Relaxed structures: amorphous SiO2/HfO2 with an oxide layer of 75% Cs and 25% Pa

Each slab has the added oxide between SiO2 below and HfO2 above. Learned potentials melted, quenched and relaxed it. DFT then relaxed only its middle, for up to 12 steps.

A slab (Cs6Hf24O104Pa2Si24), relaxed in r2SCAN:
160
Lattice="10.5 0 0 0 10.5 0 0 0 31" pbc="T T F"
O 0.493 5.216 5.476
O 2.573 7.153 5.664
O 10.473 7.84 5.919
O 10.097 2.412 6.079
Si 1.056 6.641 6.101
O 5.292 7.533 6.183
O 3.752 9.564 6.216
O 7.954 8.522 6.329
Si 0.107 3.94 6.468
O 7.368 5.939 6.544
Si 3.743 7.962 6.516
O 5.491 1.182 6.682
Si 6.806 7.455 6.799
O 10.063 10.273 6.806
Si 9.496 8.738 6.871
O 2.925 1.389 6.955
Si 4.159 0.345 7.108
O 8.011 1.134 7.216
Si 9.605 1.288 7.188
O 1.523 3.655 7.172
O 6.892 3.44 7.336
O 9.396 4.462 7.406
Si 6.64 1.864 7.613
Si 7.82 4.749 7.569
O 1.114 6.364 7.693
Si 2.595 2.684 7.845
O 3.295 7.754 8.08
O 3.906 3.559 8.165
O 6.683 7.696 8.411
O 9.544 8.254 8.432
O 5.128 5.672 8.633
O 4.412 10.347 8.644
O 10.08 1.79 8.682
Si 2.109 6.927 8.825
O 7.615 5.301 9.087
O 6.284 1.548 9.179
O 2.072 2.208 9.282
Si 4.027 4.717 9.286
Si 6.416 6.373 9.295
O 2.708 5.634 9.594
Si 5.558 0.213 9.827
O 1.268 7.932 9.841
Si 0.524 2.277 9.939
Si 10.082 7.8 9.858
O 9.956 6.211 10.03
O 10.287 3.676 10.438
O 6.541 9.53 10.42
O 4.552 4.215 10.723
O 6.183 6.604 10.82
O 9.161 8.573 10.908
O 4.715 0.79 11.059
Si 9.949 5.101 11.181
O 0.578 1.411 11.317
Si 7.743 9.145 11.632
O 8.437 5.3 11.901
Si 7.071 6.207 12.123
O 0.62 5.404 12.246
Si 4.601 4.343 12.347
O 8.004 10.387 12.478
Si 4.36 1.265 12.551
O 7.365 7.738 12.584
Cs 3.152 8.303 12.575
O 2.775 0.998 12.665
Si 1.253 1.542 12.843
O 4.801 2.81 12.842
O 3.209 4.98 12.879
O 5.932 5.23 12.855
Cs 8.248 2.406 12.963
O 1.31 3.117 13.224
Si 1.615 4.723 13.41
O 5.114 0.277 13.579
O 0.543 0.651 13.981
O 1.354 5.383 14.787
Si 5.614 0.695 15.09
O 7.092 1.295 15.215
O 8.795 9.339 15.445
Hf 10.463 10.199 15.745
O 4.418 1.575 15.766
Cs 9.36 6.896 15.839
O 5.702 9.898 16.082
Cs 5.038 7.05 16.411
O 0.788 8.835 16.849
Hf 7.651 10.394 16.822
Cs 8.769 3.449 16.933
O 9.527 0.786 16.968
O 3.264 9.468 17.291
O 6.866 5.247 17.637
Pa 4.1 0.667 17.701
Cs 1.668 4.878 17.727
O 6.692 1.311 18.005
O 2.61 2.072 18.104
O 7.415 8.927 18.138
Pa 1.645 8.602 18.921
O 2.889 7.065 19.007
O 0.092 7.16 19.315
O 0.122 3.052 19.409
O 5.211 3.337 19.508
Hf 6.494 5.133 19.474
O 5.337 6.893 19.531
O 0.301 10.409 19.51
O 2.886 10.474 19.51
Hf 1.481 1.588 19.73
O 5.505 10.349 19.691
Hf 6.616 1.813 19.936
Hf 6.697 8.394 19.89
O 7.785 3.626 20.078
O 7.812 6.555 20.169
O 8.332 1.306 20.796
O 2.895 5.063 20.909
Hf 9.513 3.249 21.031
Hf 3.907 6.805 20.991
Hf 9.584 6.989 21.012
O 8.294 8.858 20.98
O 2.91 1.865 21.113
O 2.923 8.566 21.1
Hf 4.074 3.532 21.202
Hf 4.098 10.257 21.176
Hf 9.635 10.299 21.181
O 10.226 5.106 21.511
O 0.265 1.608 21.608
O 5.455 1.627 21.616
O 5.424 5.132 21.589
O 0.248 8.603 21.637
O 5.435 8.623 21.601
O 9.493 3.369 23.247
O 9.491 6.868 23.248
O 4.242 3.374 23.258
O 4.241 6.87 23.258
O 4.242 10.37 23.256
O 9.492 10.367 23.251
O 6.772 3.367 23.443
O 6.769 6.864 23.45
O 6.771 10.366 23.442
O 1.523 3.365 23.452
O 1.522 6.868 23.453
O 1.522 10.367 23.455
Hf 0.409 1.616 23.737
Hf 5.657 1.616 23.733
Hf 0.409 5.116 23.733
Hf 5.655 5.114 23.741
Hf 0.408 8.616 23.736
Hf 5.657 8.617 23.735
Hf 2.994 3.366 24.844
Hf 8.245 3.364 24.832
Hf 2.994 6.867 24.845
Hf 8.246 6.863 24.834
Hf 2.996 10.367 24.843
Hf 8.243 10.364 24.834
O 4.292 1.62 25.21
O 9.54 1.619 25.208
O 4.292 5.117 25.22
O 9.541 5.114 25.205
O 4.293 8.619 25.214
O 9.541 8.613 25.208
O 1.849 1.617 25.269
O 7.098 1.614 25.256
O 1.849 5.117 25.264
O 7.099 5.112 25.262
O 1.85 8.617 25.268
O 7.1 8.617 25.257

A slab (Cs6Hf24O104Pa2Si24), relaxed in r2SCAN:
160
Lattice="10.5 0 0 0 10.5 0 0 0 30" pbc="T T F"
O 1.396 0.926 5.058
O 4.021 1.155 5.099
O 2.792 8.955 5.105
O 6.609 2.054 5.253
O 0.823 3.657 5.363
Si 2.76 0.124 5.518
O 9.337 1.757 5.505
O 4.731 3.863 5.628
O 4.261 6.503 5.555
Si 0.438 2.083 5.748
Si 5.057 2.26 5.786
Si 2.963 7.455 5.935
O 1.676 6.366 5.952
O 9.622 5.495 6.164
Si 7.914 2.068 6.258
Si 0.707 5.04 6.302
Si 5.08 5.308 6.353
O 6.716 5.609 6.366
Si 8.201 5.135 6.935
O 8.079 3.522 6.962
O 2.84 0.066 7.137
O 0.707 1.94 7.33
O 7.493 1.018 7.449
O 5.08 1.998 7.399
O 3.342 8.028 7.412
O 5.368 9.921 7.712
O 1.086 4.467 7.814
O 4.499 5.243 7.882
Si 3.788 9.513 7.906
Si 6.01 0.874 8.128
O 8.447 5.785 8.392
Si 0.792 3.009 8.533
O 9.873 2.978 9.312
O 3.251 9.585 9.434
Si 4.37 5.422 9.453
O 1.887 2.402 9.569
O 6.096 1.038 9.715
Si 8.88 6.48 9.816
O 4.402 6.994 9.776
O 9.304 0.419 9.997
O 8.722 8.126 10.039
O 3.031 4.801 10.135
O 5.569 4.767 10.348
O 5.821 9.045 10.33
O 10.375 6.058 10.362
Si 9.473 1.962 10.523
O 7.971 5.593 10.835
Si 2.666 9.415 10.921
Si 8.833 9.588 10.873
Si 6.035 0.035 11.029
Si 4.976 7.883 10.991
Si 1.8 1.876 11.108
O 8.247 2.773 11.243
O 1.331 8.536 11.153
O 2.336 0.414 11.418
O 0.236 1.956 11.562
O 7.53 10.201 11.59
Si 2.889 4.479 11.722
Si 8.204 4.299 11.809
O 3.741 8.548 11.795
Si 5.668 5.283 11.902
O 2.654 2.909 12.015
Si 0.134 5.781 11.958
O 5.795 6.901 12.009
O 5.093 0.47 12.175
O 9.741 9.464 12.194
O 1.628 5.291 12.279
O 9.62 4.622 12.531
O 4.22 4.897 12.554
Si 0.546 8.589 12.621
O 6.835 4.467 12.688
O 10.387 7.086 12.852
O 1.266 9.123 13.891
Cs 5.189 2.397 14.136
Cs 4.028 9.193 14.674
Cs 7.875 9.249 14.779
Cs 0.522 1.318 14.885
O 8.053 2.004 15.293
Cs 0.472 5.547 16.031
O 6.137 7.255 16.082
O 3.035 1.454 16.262
O 3.331 6.368 16.426
O 5.925 0.757 16.687
Pa 7.748 1.847 17.183
Pa 5.057 6.234 17.312
O 8.901 10.478 17.341
Hf 4.367 1.646 17.536
O 5.525 3.449 17.504
O 9.149 3.531 17.548
Cs 1.99 9.021 17.856
O 4.59 7.839 18.839
O 6.703 5.681 19.002
O 4.252 0.221 19.069
O 3.724 2.745 19.242
O 3.854 5.295 19.239
Hf 9.085 9.734 19.248
O 0.29 0.228 19.276
O 7.223 0.433 19.277
O 0.608 2.864 19.302
O 0.582 5.375 19.259
O 7.453 3.107 19.435
Hf 9.423 3.985 19.46
Hf 5.582 3.944 19.585
O 10.074 8.023 19.61
O 7.483 8.319 19.586
Hf 5.722 9.342 19.708
Hf 2.179 4.021 19.803
O 2.222 7.777 20.565
Hf 7.189 6.642 20.72
Hf 0.518 6.769 20.735
Hf 3.879 6.775 20.748
Hf 0.506 1.382 20.823
Hf 3.806 1.302 20.856
Hf 7.441 1.61 20.914
O 5.568 2.542 21.028
O 9.268 2.626 21.007
O 9.013 5.585 21.008
O 9.024 0.064 21.23
O 2.205 2.646 21.233
O 5.539 7.893 21.175
O 5.575 0.044 21.33
O 2.183 0.132 21.311
O 2.196 5.347 21.318
O 5.627 5.292 21.258
O 0.365 1.246 22.936
O 3.875 1.246 22.938
O 7.365 1.246 22.939
O 0.37 6.497 22.936
O 3.873 6.495 22.937
O 7.367 6.496 22.937
O 0.37 3.966 23.125
O 3.872 3.965 23.127
O 7.374 3.966 23.129
O 0.365 9.217 23.139
O 3.869 9.216 23.136
O 7.364 9.215 23.138
Hf 2.121 5.08 23.414
Hf 5.622 5.083 23.414
Hf 9.121 5.081 23.415
Hf 2.117 10.328 23.42
Hf 5.617 10.333 23.425
Hf 9.114 10.329 23.422
Hf 0.368 2.493 24.519
Hf 3.869 2.494 24.521
Hf 7.369 2.495 24.523
Hf 0.366 7.74 24.525
Hf 3.868 7.741 24.525
Hf 7.364 7.74 24.526
O 2.118 1.194 24.892
O 5.618 1.198 24.902
O 9.115 1.195 24.895
O 2.118 3.636 24.939
O 5.62 3.64 24.94
O 9.122 3.638 24.945
O 2.117 6.441 24.892
O 5.619 6.443 24.896
O 9.118 6.443 24.894
O 2.117 8.884 24.948
O 9.113 8.884 24.95
O 5.615 8.887 24.954

A slab (Cs6Hf24O104Pa2Si24), relaxed in r2SCAN:
160
Lattice="10.5 0 0 0 10.5 0 0 0 30" pbc="T T F"
O 1.267 0.123 5.115
O 0.49 7.967 5.219
O 6.557 0.323 5.309
O 2.345 2.781 5.287
O 3.813 0.568 5.427
O 9.202 10.196 5.356
O 9.549 5.747 5.608
Si 2.338 1.19 5.744
O 5.148 8.707 5.716
Si 0.176 9.542 5.687
O 1.743 5.409 5.772
O 7.135 4.186 5.933
O 4.388 4.452 6
Si 0.481 6.482 6.005
O 7.004 6.656 6.028
Si 5.132 10.328 5.972
Si 2.765 4.144 6.142
Si 7.849 10.387 6.24
Si 8.097 5.47 6.309
Si 6.256 7.944 6.647
Si 5.749 4.013 6.823
O 7.51 8.94 6.911
O 1.971 1.234 7.328
O 0.181 9.492 7.301
O 5.652 2.505 7.377
O 7.8 0.941 7.502
O 5.297 0.058 7.598
O 0.517 6.892 7.579
O 2.685 3.723 7.712
O 8.501 5.274 7.884
O 5.387 7.601 7.978
Si 6.307 1.23 8.149
O 5.978 4.854 8.214
Si 0.326 8.301 8.369
Si 2.272 2.344 8.458
Si 7.363 5.115 9.038
O 1.624 8.854 9.173
O 3.437 1.725 9.404
O 9.64 8.068 9.417
O 1.098 2.794 9.497
Si 5.583 7.203 9.566
O 6.491 1.118 9.723
Cs 9.616 0.78 9.772
O 7.052 6.51 9.769
O 4.378 6.201 9.972
O 7.718 3.991 10.106
O 2.053 4.951 10.551
O 5.742 8.426 10.63
Si 1.911 8.978 10.77
Si 3.201 1.39 10.979
Si 3.142 6.072 11.024
Si 1.096 3.623 11.129
O 2.637 7.621 11.143
Si 9.708 8.04 11.052
O 2.685 10.348 11.135
O 9.883 3.203 11.218
Si 6.279 1.149 11.335
O 8.343 8.743 11.462
O 0.432 9.053 11.475
O 4.713 1.505 11.582
Si 8.323 3.582 11.591
O 10.029 6.587 11.647
O 2.188 2.432 11.717
O 7.431 2.167 11.869
Si 6.765 8.687 11.902
O 6.512 10.293 12.17
O 3.712 5.758 12.509
O 0.808 4.458 12.632
O 7.973 4.542 12.807
Si 0.257 5.932 12.989
O 6.69 7.753 13.175
O 1.534 6.825 13.452
Cs 4.996 3.343 13.639
Si 2.978 6.205 13.93
O 9.76 6.14 14.239
Pa 7.632 6.178 14.635
Cs 7.964 0.753 14.924
O 2.88 4.891 14.884
O 3.701 7.216 14.909
O 5.805 5.605 15.139
O 5.457 1.759 15.861
Cs 0.467 3.392 15.979
O 7.654 7.726 16.126
Cs 4.722 9.438 16.127
Cs 0.699 8.15 16.349
O 8.306 5.028 16.374
Hf 4.145 5.57 16.424
O 3.109 3.989 17.333
Hf 4.651 2.43 17.419
O 5.63 4.324 17.426
O 3.24 1.026 17.554
O 8.285 2.461 17.598
O 3.548 6.98 17.613
O 8.691 9.905 17.576
Hf 7.581 4.321 18.014
Hf 7.814 8.098 18.079
Hf 7.868 0.837 18.686
O 6.074 1.925 18.821
O 1.243 5.851 18.827
O 6.81 6.271 18.848
O 2.122 9.248 18.873
O 6.556 9.481 18.893
O 1.163 2.402 18.959
O 9.417 7.45 19.008
Hf 2.377 4.136 19.229
Hf 2.509 0.637 19.353
Hf 2.673 7.416 19.383
O 9.089 4.498 19.601
O 3.672 2.683 19.736
O 3.716 5.449 19.972
O 9.061 1.227 20.121
O 4.347 7.852 20.335
O 4.167 0.316 20.435
Pa 10.218 6.066 20.394
Hf 5.588 6.048 20.497
Hf 0.066 2.303 20.64
Hf 5.34 2.224 20.691
Hf 5.599 9.393 20.681
O 6.235 4.111 20.948
O 1.089 4.188 20.999
O 1.281 7.355 20.983
O 6.615 0.67 21.138
O 1.339 0.87 21.079
O 6.715 7.665 21.171
O 0.083 2.405 22.76
O 5.329 2.411 22.765
O 0.074 5.909 22.764
O 5.326 5.905 22.75
O 0.076 9.399 22.766
O 5.329 9.4 22.759
O 2.607 2.403 22.959
O 7.856 2.407 22.953
O 2.6 5.905 22.952
O 7.854 5.907 22.963
O 2.604 9.403 22.953
O 7.855 9.408 22.966
Hf 1.492 0.653 23.245
Hf 6.743 0.657 23.249
Hf 1.491 4.154 23.243
Hf 6.74 4.157 23.244
Hf 1.486 7.654 23.247
Hf 6.742 7.656 23.244
Hf 4.075 2.404 24.348
Hf 9.326 2.407 24.343
Hf 4.077 5.904 24.335
Hf 4.075 9.402 24.341
Hf 9.325 5.906 24.351
Hf 9.327 9.405 24.353
O 0.12 0.656 24.716
O 5.368 0.654 24.717
O 0.12 4.158 24.715
O 5.369 4.161 24.716
O 0.119 7.657 24.725
O 5.368 7.651 24.712
O 2.929 0.652 24.772
O 8.18 0.663 24.777
O 2.929 4.156 24.769
O 8.178 4.155 24.773
O 2.928 7.654 24.768
O 8.177 7.657 24.778

A slab (Cs6Hf24O104Pa2Si24), relaxed in r2SCAN:
160
Lattice="10.5 0 0 0 10.5 0 0 0 31" pbc="T T F"
O 7.506 3.908 5.467
O 10.264 2.8 5.745
O 5.923 6.235 5.657
Si 6.281 4.722 6.229
Si 8.931 3.667 6.254
O 4.933 3.802 6.301
O 3.517 6.931 6.286
O 5.306 8.948 6.299
O 1.143 0.468 6.375
O 2.437 2.69 6.381
Si 5.055 7.336 6.523
O 4.754 1.205 6.593
O 9.44 5.187 6.564
Si 0.943 2.064 6.66
O 1.452 8.335 6.781
Si 3.985 2.627 6.93
O 1.377 5.684 7.106
Si 2.263 7.018 7.289
Si 4.836 10.209 7.258
Si 1.723 9.815 7.36
O 8.547 2.899 7.637
O 6.855 5.044 7.718
O 3.308 9.922 7.685
Si 10.419 5.594 7.785
O 5.298 7.05 8.11
O 0.447 2.175 8.23
O 3.798 2.827 8.534
O 10.167 6.987 8.561
O 5.816 10.239 8.564
Si 6.586 6.3 8.702
O 8.362 0.651 8.801
Si 9.658 3 8.815
O 7.691 7.498 8.767
O 1.031 9.946 8.782
O 2.628 7.058 8.87
O 10.247 4.505 8.967
Si 6.813 0.753 9.374
O 6.157 2.229 9.549
Si 9.044 7.462 9.623
Si 4.685 2.904 9.883
O 9.348 8.98 9.887
Si 8.922 10.468 10.217
O 6.391 5.953 10.254
O 9.319 2.548 10.35
O 4.526 4.386 10.435
Si 1.149 9.861 10.394
Si 2.521 7.071 10.472
O 1.555 8.344 10.849
O 7.383 0.159 10.853
O 1.457 2.658 10.899
O 10.354 0.27 10.958
O 4.066 7.029 10.974
O 2.379 0.162 11.075
O 4.102 1.955 11.052
O 8.954 6.773 11.066
Si 5.09 5.713 11.24
O 1.877 5.769 11.177
Si 2.594 1.688 11.549
Si 10.45 2.92 11.489
O 10.189 4.49 11.736
Si 0.893 5.359 12.398
Cs 5.623 9.005 12.565
Si 9.169 7.114 12.662
O 5.398 5.591 12.757
O 10.424 2.298 12.995
O 0.248 6.712 12.987
O 8.768 8.606 13.122
O 2.516 1.867 13.154
O 1.572 4.344 13.488
O 8.292 6.286 13.752
Si 1.295 2.748 13.886
Cs 7.215 3.733 13.918
Hf 8.217 7.874 15.11
O 1.202 2.35 15.382
O 6.491 8.839 15.596
Cs 2.422 10.135 15.599
O 9.809 8.743 15.822
O 6.153 0.839 16.508
Cs 4.176 6.452 16.522
Cs 9.418 1.13 16.626
O 1.265 6.317 16.61
O 8.533 6.619 16.605
Si 6.264 9.754 16.947
Pa 10.383 7.371 17.439
O 7.508 3.417 17.478
O 4.851 9.394 17.691
Hf 5.978 2.322 17.88
Cs 1.491 3.678 17.872
O 7.551 9.513 17.928
O 4.47 3.581 17.967
O 1.325 8.944 18.004
O 9.604 2.87 19.251
O 9.792 5.766 19.316
O 6.096 0.815 19.379
Pa 8.215 4.311 19.446
O 9.715 8.327 19.449
O 2.742 0.536 19.526
O 3.001 5.631 19.493
O 6.294 5.782 19.495
O 9.843 0.276 19.713
O 6.321 3.241 19.734
Hf 4.495 9.823 19.665
Hf 4.624 4.556 19.794
Hf 8.084 9.544 19.91
Hf 1.096 9.577 19.859
O 3.203 8.457 20.212
O 6.074 8.666 20.234
Hf 9.908 1.82 21.042
O 1.137 2.822 20.974
O 4.285 3.006 21.067
Hf 2.623 6.735 21.112
Hf 9.86 6.873 21.073
Hf 2.707 1.712 21.2
Hf 6.326 1.792 21.194
Hf 6.479 6.941 21.162
O 0.991 8.076 21.196
O 8.147 2.885 21.312
O 8.188 8.09 21.36
O 7.861 0.351 21.508
O 8.085 5.588 21.498
O 1.094 0.334 21.638
O 4.61 0.387 21.562
O 0.99 5.628 21.634
O 4.603 5.879 21.562
O 2.798 6.776 23.241
O 6.296 6.78 23.24
O 9.802 6.776 23.244
O 2.799 1.528 23.257
O 6.3 1.532 23.257
O 9.8 1.527 23.258
O 2.799 4.246 23.441
O 9.803 4.247 23.439
O 6.301 4.251 23.444
O 2.799 9.501 23.448
O 9.799 9.501 23.448
O 6.301 9.505 23.451
Hf 1.05 0.115 23.74
Hf 4.55 0.115 23.739
Hf 8.051 0.116 23.741
Hf 1.052 5.363 23.723
Hf 4.549 5.362 23.722
Hf 8.053 5.363 23.72
Hf 2.8 2.778 24.839
Hf 6.301 2.78 24.839
Hf 9.802 2.781 24.838
Hf 2.798 8.022 24.83
Hf 6.299 8.023 24.83
Hf 9.799 8.024 24.831
O 1.053 1.481 25.215
O 4.551 1.481 25.214
O 8.051 1.483 25.216
O 1.053 6.727 25.2
O 4.548 6.726 25.198
O 8.048 6.728 25.194
O 1.05 3.925 25.257
O 4.549 3.924 25.255
O 8.053 3.925 25.254
O 1.047 9.168 25.261
O 4.548 9.167 25.259
O 8.05 9.169 25.263

A slab (Cs6Hf24O104Pa2Si24), relaxed in r2SCAN:
160
Lattice="10.5 0 0 0 10.5 0 0 0 30" pbc="T T F"
O 0.204 5.249 5.194
O 2.096 7.242 5.327
O 9.776 2.42 5.449
O 10 7.893 5.55
O 7.37 8.236 5.532
O 7.091 1.838 5.595
O 4.869 7.239 5.663
O 8.949 10.359 5.658
Si 0.604 6.722 5.815
Si 10.411 3.842 6.031
Si 8.625 1.405 6.081
Si 8.78 8.806 6.131
O 4.255 3.054 6.199
Si 3.409 7.758 6.172
O 3.461 9.398 6.197
Si 6.324 7.329 6.385
Si 5.748 2.313 6.482
O 1.421 3.504 6.614
O 7.015 5.874 6.574
O 9.135 4.276 6.944
O 5.224 0.851 7.003
Si 2.862 2.906 7.121
Si 3.783 0.12 7.228
O 2.651 1.291 7.19
O 6.499 3.457 7.354
Si 7.624 4.631 7.398
O 0.657 6.54 7.432
O 8.755 1.414 7.724
O 3.221 7.095 7.65
O 6.136 8.044 7.849
O 8.639 8.682 7.78
Si 1.826 6.92 8.474
O 3.176 3.6 8.579
Si 7.291 8.768 8.739
O 3.758 9.966 8.689
O 7.843 4.937 8.962
O 7.026 10.352 8.987
O 1.566 8.372 9.145
Si 8.125 1.041 9.166
O 1.858 5.722 9.527
O 7.419 2.366 9.745
Si 2.772 9.302 9.772
Si 2.753 4.427 9.907
O 9.265 0.544 10.227
Si 7.628 3.902 10.244
O 7.404 8.132 10.2
O 2.058 0.051 10.513
O 1.867 3.441 10.832
O 3.979 5.032 10.78
O 3.534 8.33 10.802
O 6.341 4.213 11.15
O 8.923 3.947 11.218
Cs 10.254 6.831 11.384
Si 9.266 0.292 11.842
Si 7.095 8.467 11.798
O 4.153 2.762 11.943
Si 4.907 4.235 11.873
Si 1.803 0.125 12.101
O 5.618 9.104 12.097
O 8.151 9.675 12.211
Si 2.525 3.002 12.265
O 0.227 10.197 12.329
Si 4.055 8.53 12.368
O 7.461 7.077 12.476
O 8.881 1.664 12.617
O 1.917 1.591 12.737
Si 9.094 3.321 12.762
O 2.97 9.769 12.839
O 0.046 3.631 13.301
O 2.503 4.181 13.315
O 5.087 4.69 13.412
O 3.998 7.421 13.438
O 7.962 3.956 13.713
Cs 5.998 1.265 13.869
O 10.013 6.191 14.254
Pa 7.755 6.107 14.483
Pa 1.084 4.875 14.871
Si 4.509 4.533 14.986
O 7.342 7.867 15.092
O 3.25 5.433 15.468
Cs 1.522 0.15 15.612
O 4.2 3.021 15.555
O 5.95 4.929 15.718
O 1.031 3.036 15.931
Cs 4.722 7.857 16.368
O 8.246 5.614 16.545
Cs 8.346 10.335 16.725
O 0.329 5.353 16.835
O 8.828 3.037 17.186
Hf 7.102 4.039 17.333
O 6.022 2.08 17.541
Hf 4.078 2.742 17.6
Hf 0.19 3.418 17.689
O 2.891 1.099 17.823
Hf 9.372 6.459 18.125
O 7.973 7.867 18.181
O 5.243 4.376 18.325
O 0.301 7.893 18.412
O 2.299 3.616 18.527
O 6.165 9.702 18.619
O 0.337 1.702 18.928
O 7.72 5.048 18.999
O 10.398 4.878 19.299
O 8.026 1.434 19.373
Hf 6.142 0.971 19.484
Hf 2.281 1.52 19.726
O 4.296 1.924 19.726
Hf 7.429 8.514 19.965
O 3.692 5.577 20.128
Cs 3.801 8.499 20.085
Hf 1.884 4.895 20.161
Hf 5.576 5.024 20.218
O 9.14 6.957 20.343
Hf 0.189 8.346 20.321
O 9.127 9.648 20.284
Hf 9.604 1.216 20.459
O 1.331 10.318 20.669
Hf 8.712 4.799 20.762
O 6.483 6.754 20.776
O 6.745 3.575 20.919
O 1.366 6.764 20.905
O 1.729 3.093 20.958
O 9.395 3.082 21
O 6.556 10.141 20.974
O 5.217 1.453 22.541
O 10.469 1.454 22.54
O 5.217 4.953 22.543
O 10.468 4.952 22.538
O 5.218 8.452 22.539
O 10.467 8.459 22.539
O 2.497 1.457 22.734
O 7.747 1.451 22.74
O 7.744 4.95 22.736
O 2.496 4.956 22.736
O 2.495 8.458 22.732
O 7.745 8.454 22.738
Hf 1.382 3.206 23.023
Hf 6.631 3.2 23.026
Hf 1.382 6.708 23.02
Hf 6.632 6.702 23.025
Hf 1.379 10.208 23.021
Hf 6.631 10.203 23.026
Hf 3.965 1.454 24.126
Hf 9.219 1.452 24.128
Hf 3.968 4.955 24.128
Hf 9.219 4.952 24.123
Hf 3.965 8.456 24.123
Hf 9.218 8.455 24.126
O 0.013 3.206 24.496
O 5.262 3.203 24.5
O 0.014 6.707 24.493
O 2.822 6.708 24.547
O 5.264 6.707 24.499
O 8.074 6.702 24.548
O 0.009 10.208 24.495
O 5.256 10.203 24.493
O 2.82 3.207 24.552
O 8.072 3.203 24.553
O 2.815 10.207 24.55
O 8.067 10.203 24.558

A slab (Cs6Hf24O104Pa2Si24), relaxed in r2SCAN:
160
Lattice="10.5 0 0 0 10.5 0 0 0 30" pbc="T T F"
O 7.592 0.254 5.088
O 5.003 0.852 5.078
O 8.409 8.034 5.093
O 10.147 10.115 5.314
O 2.281 0.068 5.364
O 4.732 4.597 5.528
O 7.334 5.437 5.465
O 6.743 2.852 5.633
Si 8.635 9.6 5.615
Si 6.46 1.243 5.748
O 3.147 2.494 5.831
O 2.041 4.934 5.801
Si 3.574 0.929 5.876
O 9.927 5.965 5.898
Si 8.407 6.592 5.923
Si 6.264 4.363 6.083
Si 3.355 4.049 6.216
Si 0.918 10.482 6.262
Si 0.693 5.272 6.669
O 0.814 1.424 6.985
O 8.428 9.501 7.225
O 6.341 0.931 7.341
O 0.218 3.897 7.334
O 3.861 0.274 7.352
O 7.872 6.981 7.416
O 5.873 8.886 7.531
O 0.94 9.397 7.466
O 6.105 4.55 7.715
O 3.555 4.084 7.842
O 1.153 6.205 7.897
Si 7.405 8.448 7.92
Si 5.293 10.36 7.993
Si 0.314 2.493 8.075
O 9.287 2.164 8.468
Si 4.897 4.13 8.755
Si 1.003 9.166 9.017
O 1.298 2.689 9.379
Si 1.184 6.412 9.514
O 7.288 8.36 9.547
O 4.98 2.79 9.646
O 1.841 7.941 9.551
O 9.984 8.982 9.566
O 5.105 10.413 9.585
O 1.651 10.492 9.7
O 5.063 5.366 9.797
Si 8.931 1.956 10.085
O 10.337 6.117 10.243
O 7.439 2.454 10.306
O 2.447 5.681 10.255
O 8.963 0.471 10.743
Si 5.978 2.606 10.913
Si 1.071 2.838 10.987
Si 9.61 9.511 11.031
O 9.928 2.836 11.057
Si 7.027 8.155 11.115
Si 4.912 10.351 11.181
Si 1.841 0.004 11.299
Si 5.392 5.438 11.36
O 6.502 6.656 11.579
O 5.434 1.312 11.741
O 5.887 9.166 11.707
O 3.375 10.066 11.665
O 1.659 1.528 11.776
O 6.021 3.972 11.815
O 8.488 8.569 11.791
O 1.759 3.966 11.905
Si 2.399 5.527 11.872
O 0.527 9.667 11.902
O 4.053 5.55 12.253
Cs 9.327 5.426 12.615
O 1.661 6.414 12.926
Cs 3.651 2.636 14.137
Cs 4.862 7.458 14.679
Cs 0.68 8.349 14.823
O 4.317 10.485 15.082
O 1.756 0.492 16.093
Si 3.277 10.306 16.243
O 7.024 6.69 16.493
O 3.004 8.76 16.644
O 2.379 3.316 16.804
O 3.321 6.084 17.037
Cs 10.183 5.207 17.225
Cs 6.645 0.191 17.36
O 5.483 3.345 17.543
O 3.688 0.625 17.648
Hf 3.779 4.373 17.863
Pa 1.862 1.651 17.974
Hf 6.851 6.846 18.329
Hf 2.911 7.612 18.277
O 0.968 7.642 18.429
O 0.022 2.459 18.643
O 5.221 8.134 18.65
O 8.445 7.924 18.832
O 7.861 5.13 19.108
O 5.244 5.337 19.083
O 3.069 3.031 19.225
Hf 6.471 3.625 19.271
O 7.892 2.249 19.838
O 2.912 5.908 19.817
O 3.192 9.071 19.817
Hf 10.092 7.952 19.949
O 10.289 5.785 20.276
O 0.179 9.79 20.325
O 1.688 1.186 20.374
O 5.303 2.314 20.484
Hf 5.18 8.769 20.553
O 6.424 10.256 20.727
Pa 10.159 2.317 20.775
O 6.427 7.085 20.759
Hf 3.257 2.325 21.114
Hf 4.863 5.724 21.058
Hf 8.195 5.726 21.13
O 6.469 4.488 21.237
Hf 1.947 9.603 21.243
O 1.252 3.594 21.269
Hf 1.535 5.689 21.254
Hf 6.939 1.469 21.415
O 1.293 7.68 21.39
O 8.948 0.866 21.74
O 8.998 7.46 21.719
O 3.689 0.401 21.757
O 9.066 3.939 21.756
O 3.721 4.2 21.787
O 4.082 7.498 21.763
O 2.426 2.27 23.356
O 7.675 2.274 23.367
O 2.424 5.774 23.36
O 7.671 5.776 23.372
O 2.422 9.265 23.356
O 7.669 9.269 23.369
O 4.955 2.269 23.557
O 10.202 2.272 23.561
O 4.954 5.77 23.554
O 10.2 5.771 23.561
O 4.951 9.267 23.562
O 10.198 9.267 23.565
Hf 3.841 0.518 23.839
Hf 3.84 4.019 23.838
Hf 3.837 7.518 23.841
Hf 9.09 0.519 23.85
Hf 9.088 4.02 23.853
Hf 9.084 7.519 23.855
Hf 1.18 2.268 24.944
Hf 1.174 5.768 24.946
Hf 1.178 9.265 24.945
Hf 6.425 2.268 24.95
Hf 6.419 5.769 24.954
Hf 6.423 9.267 24.954
O 2.473 0.516 25.309
O 7.72 0.521 25.322
O 2.473 4.015 25.313
O 7.719 4.016 25.328
O 2.473 7.521 25.32
O 7.719 7.523 25.333
O 0.033 0.519 25.373
O 5.278 0.52 25.373
O 0.032 4.021 25.375
O 5.276 4.021 25.37
O 0.031 7.516 25.377
O 5.276 7.515 25.373
